Relaxed structures: P63mc PbI2(0001) [4H polytype] on I41/amd TiO2(112)

5 cells of PbI2(0001) on 3 of TiO2(112), with [1-100] along [3-1-1]; the film is strained by +0.6% and −3.6% in the plane and +1.6% along its normal. The learned potential PET-MAD placed the film on the substrate, for up to three pairs of terminations. DFT then relaxed up to 6 Å on each side of the interface, with the rest of the substrate held and the rest of the film rigid, and the same atoms of each slab alone.

The interface (40 I, 96 O, 20 Pb and 48 Ti atoms), relaxed in r2SCAN+rVV10:
204
Lattice="5.3533 5.4594 0 -10.7065 5.4594 0 0 0 60.48" pbc="T T F"
O -0.078 2.22 7.134
O -6.616 4.95 7.135
O -1.263 4.95 7.135
O 4.09 4.95 7.135
O -5.431 7.679 7.134
O -0.078 7.679 7.134
Ti -1.125 1.005 8.121
Ti -5.57 3.733 8.12
Ti -0.217 3.733 8.12
Ti -6.478 6.464 8.121
Ti -1.125 6.464 8.121
Ti -5.57 9.193 8.12
O 0.067 0.151 9.114
O -1.406 2.88 9.115
O -5.286 5.611 9.114
O 0.067 5.611 9.114
O -6.759 8.339 9.115
O -1.406 8.339 9.115
O -4.019 3.515 9.377
O 1.334 3.515 9.377
O -8.027 6.245 9.376
O -2.674 6.245 9.376
O 2.68 6.245 9.376
O -4.019 8.975 9.377
Ti -2.759 2.453 10.403
Ti -9.287 5.182 10.4
Ti -3.934 5.182 10.4
Ti 1.419 5.182 10.4
Ti -8.112 7.912 10.403
Ti -2.759 7.912 10.403
O 1.326 1.464 11.369
O -8.019 4.193 11.37
O -2.665 4.193 11.37
O 2.688 4.193 11.37
O -4.028 6.923 11.369
O 1.326 6.923 11.369
O -1.363 2.121 11.753
O -5.33 4.851 11.752
O 0.023 4.851 11.752
O -6.716 7.58 11.753
O -1.363 7.58 11.753
O -5.33 10.311 11.752
Ti 0 1.102 12.715
Ti -6.692 3.832 12.715
Ti -1.338 3.832 12.715
Ti -5.353 6.561 12.715
Ti 0 6.562 12.715
Ti -6.692 9.291 12.715
O -5.353 2.831 13.687
O 0 2.831 13.687
O -6.692 5.561 13.687
O -1.338 5.561 13.687
O 4.015 5.561 13.687
O -5.353 8.291 13.687
O -2.677 3.52 14.075
O 2.677 3.52 14.075
O -9.368 6.25 14.075
O -4.015 6.25 14.075
O 1.338 6.249 14.075
O -2.677 8.979 14.075
Ti -4.015 2.519 15.047
Ti 1.338 2.519 15.047
Ti -8.03 5.249 15.047
Ti -2.677 5.249 15.047
Ti 2.677 5.249 15.047
Ti -4.015 7.979 15.047
O -2.677 1.519 16.02
O -4.015 4.249 16.02
O 1.338 4.249 16.02
O -8.03 6.979 16.02
O -2.677 6.979 16.02
O -4.015 9.708 16.02
O 0 2.208 16.407
O -6.692 4.937 16.407
O -1.338 4.937 16.407
O 4.015 4.937 16.407
O -5.353 7.667 16.407
O 0 7.667 16.407
Ti -1.338 1.207 17.38
Ti -5.353 3.937 17.38
Ti 0 3.937 17.38
Ti -6.692 6.667 17.38
Ti -1.338 6.667 17.38
Ti -5.353 9.396 17.38
O 0 0.207 18.353
O -1.338 2.937 18.353
O -5.353 5.666 18.353
O 0 5.666 18.353
O -6.692 8.396 18.353
O -1.338 8.396 18.353
O -4.015 3.625 18.74
O 1.338 3.625 18.74
O -8.03 6.355 18.74
O -2.677 6.355 18.74
O 2.677 6.355 18.74
O -4.015 9.084 18.74
Ti -2.677 2.625 19.713
Ti -9.368 5.354 19.713
Ti -4.015 5.354 19.713
Ti 1.338 5.354 19.713
Ti -8.03 8.084 19.713
Ti -2.677 8.084 19.713
O 1.316 1.615 20.677
O -8.006 4.342 20.678
O -2.648 4.345 20.67
O 2.702 4.345 20.673
O -4.043 7.073 20.672
O 1.319 7.072 20.682
O -1.341 2.272 21.066
O -5.346 4.995 21.061
O 0.013 4.999 21.065
O -6.701 7.727 21.057
O -1.35 7.724 21.064
O -5.341 10.46 21.062
Ti -0.053 1.292 22.038
Ti -6.63 4.013 22.037
Ti -1.267 4.014 22.034
Ti -5.424 6.74 22.027
Ti -0.064 6.746 22.038
Ti -6.628 9.474 22.03
O -5.372 2.937 23.072
O -0.023 2.942 23.093
O -6.671 5.667 23.076
O -1.317 5.67 23.081
O 4.048 5.664 23.071
O -5.383 8.396 23.072
O -2.655 3.6 23.272
O 2.703 3.587 23.287
O -9.391 6.327 23.295
O -4.05 6.32 23.28
O 1.297 6.311 23.31
O -2.642 9.049 23.303
Ti -3.805 2.744 24.307
Ti 1.541 2.758 24.344
Ti -8.227 5.479 24.326
Ti -2.882 5.484 24.309
Ti 2.508 5.483 24.31
Ti -3.837 8.217 24.316
O -2.693 1.56 25.25
O -3.937 4.265 25.277
O 1.483 4.282 25.323
O -8.106 7.001 25.3
O -2.787 7.008 25.289
O -3.963 9.744 25.276
I 0.062 2.084 27.895
I -6.241 8.575 27.879
I -7.188 4.204 28.012
I 1.139 6.536 28.118
I -2.951 5.374 28.217
Pb 1.962 3.912 29.804
Pb -9.801 5.015 29.756
Pb -2.302 2.834 30.012
Pb -5.527 6.148 29.956
Pb -1.223 7.242 30.111
I 3.811 5.68 31.76
I -8.084 6.894 31.759
I -3.806 8.104 31.849
I -4.739 3.718 31.923
I -0.402 4.665 31.868
I 0.249 2.267 35.163
I -7.246 4.451 35.163
I -2.963 5.543 35.163
I 1.319 6.635 35.163
I -6.175 8.818 35.163
Pb -4.76 3.684 37.082
Pb -0.478 4.776 37.082
Pb 3.805 5.868 37.082
Pb -7.972 6.96 37.082
Pb -3.69 8.052 37.082
I -2.272 2.923 39.002
I 2.011 4.015 39.002
I -9.766 5.107 39.002
I -5.484 6.199 39.002
I -1.201 7.291 39.002
I 0.22 2.178 42.334
I -7.274 4.362 42.334
I -2.992 5.454 42.334
I 1.291 6.546 42.334
I -6.204 8.729 42.334
Pb -2.264 2.945 44.255
Pb 2.018 4.037 44.255
Pb -9.759 5.128 44.255
Pb -5.476 6.22 44.255
Pb -1.194 7.312 44.255
I -4.753 3.706 46.175
I -0.471 4.798 46.175
I 3.812 5.889 46.175
I -7.965 6.981 46.175
I -3.682 8.073 46.175
I 0.273 2.309 49.503
I -7.221 4.493 49.503
I -2.939 5.585 49.503
I 1.344 6.676 49.503
I -6.151 8.86 49.503
Pb -4.742 3.724 51.418
Pb -0.459 4.816 51.418
Pb 3.823 5.908 51.418
Pb -7.954 7 51.418
Pb -3.671 8.092 51.418
I -2.261 2.959 53.34
I 2.021 4.051 53.34
I -9.756 5.143 53.34
I -5.473 6.235 53.34
I -1.191 7.327 53.34

The strained slab of P63mc PbI2(0001) [4H polytype] alone (40 I and 20 Pb atoms), relaxed in r2SCAN+rVV10:
60
Lattice="5.3533 5.4594 0 -10.7065 5.4594 0 0 0 38.4" pbc="T T F"
I 0.197 2.111 6.52
I -7.298 4.296 6.521
I -3.015 5.388 6.52
I 1.267 6.479 6.519
I -6.228 8.663 6.523
Pb -2.287 2.883 8.443
Pb 1.995 3.975 8.444
Pb -9.781 5.067 8.444
Pb -5.499 6.16 8.444
Pb -1.216 7.251 8.444
I -4.773 3.655 10.362
I -0.491 4.748 10.361
I 3.795 5.838 10.361
I -7.984 6.931 10.361
I -3.702 8.022 10.361
I 0.252 2.277 13.704
I -7.243 4.461 13.704
I -2.96 5.553 13.704
I 1.322 6.644 13.704
I -6.172 8.828 13.704
Pb -4.757 3.694 15.623
Pb -0.475 4.786 15.623
Pb 3.808 5.878 15.623
Pb -7.969 6.969 15.623
Pb -3.687 8.061 15.623
I -2.269 2.933 17.544
I 2.014 4.025 17.544
I -9.764 5.117 17.544
I -5.481 6.208 17.544
I -1.198 7.3 17.544
I 0.223 2.188 20.876
I -7.271 4.372 20.876
I -2.989 5.463 20.876
I 1.294 6.555 20.876
I -6.201 8.739 20.876
Pb -2.262 2.954 22.797
Pb 2.021 4.046 22.797
Pb -9.756 5.138 22.797
Pb -5.473 6.23 22.797
Pb -1.191 7.322 22.797
I -4.75 3.715 24.717
I -0.468 4.807 24.717
I 3.815 5.899 24.717
I -7.962 6.991 24.717
I -3.68 8.083 24.717
I 0.276 2.319 28.044
I -7.218 4.502 28.044
I -2.936 5.594 28.044
I 1.347 6.686 28.044
I -6.148 8.87 28.044
Pb -4.739 3.734 29.959
Pb -0.456 4.826 29.959
Pb 3.826 5.918 29.959
Pb -7.951 7.01 29.959
Pb -3.668 8.101 29.959
I -2.259 2.969 31.881
I 2.024 4.061 31.881
I -9.753 5.152 31.881
I -5.47 6.244 31.881
I -1.188 7.336 31.881
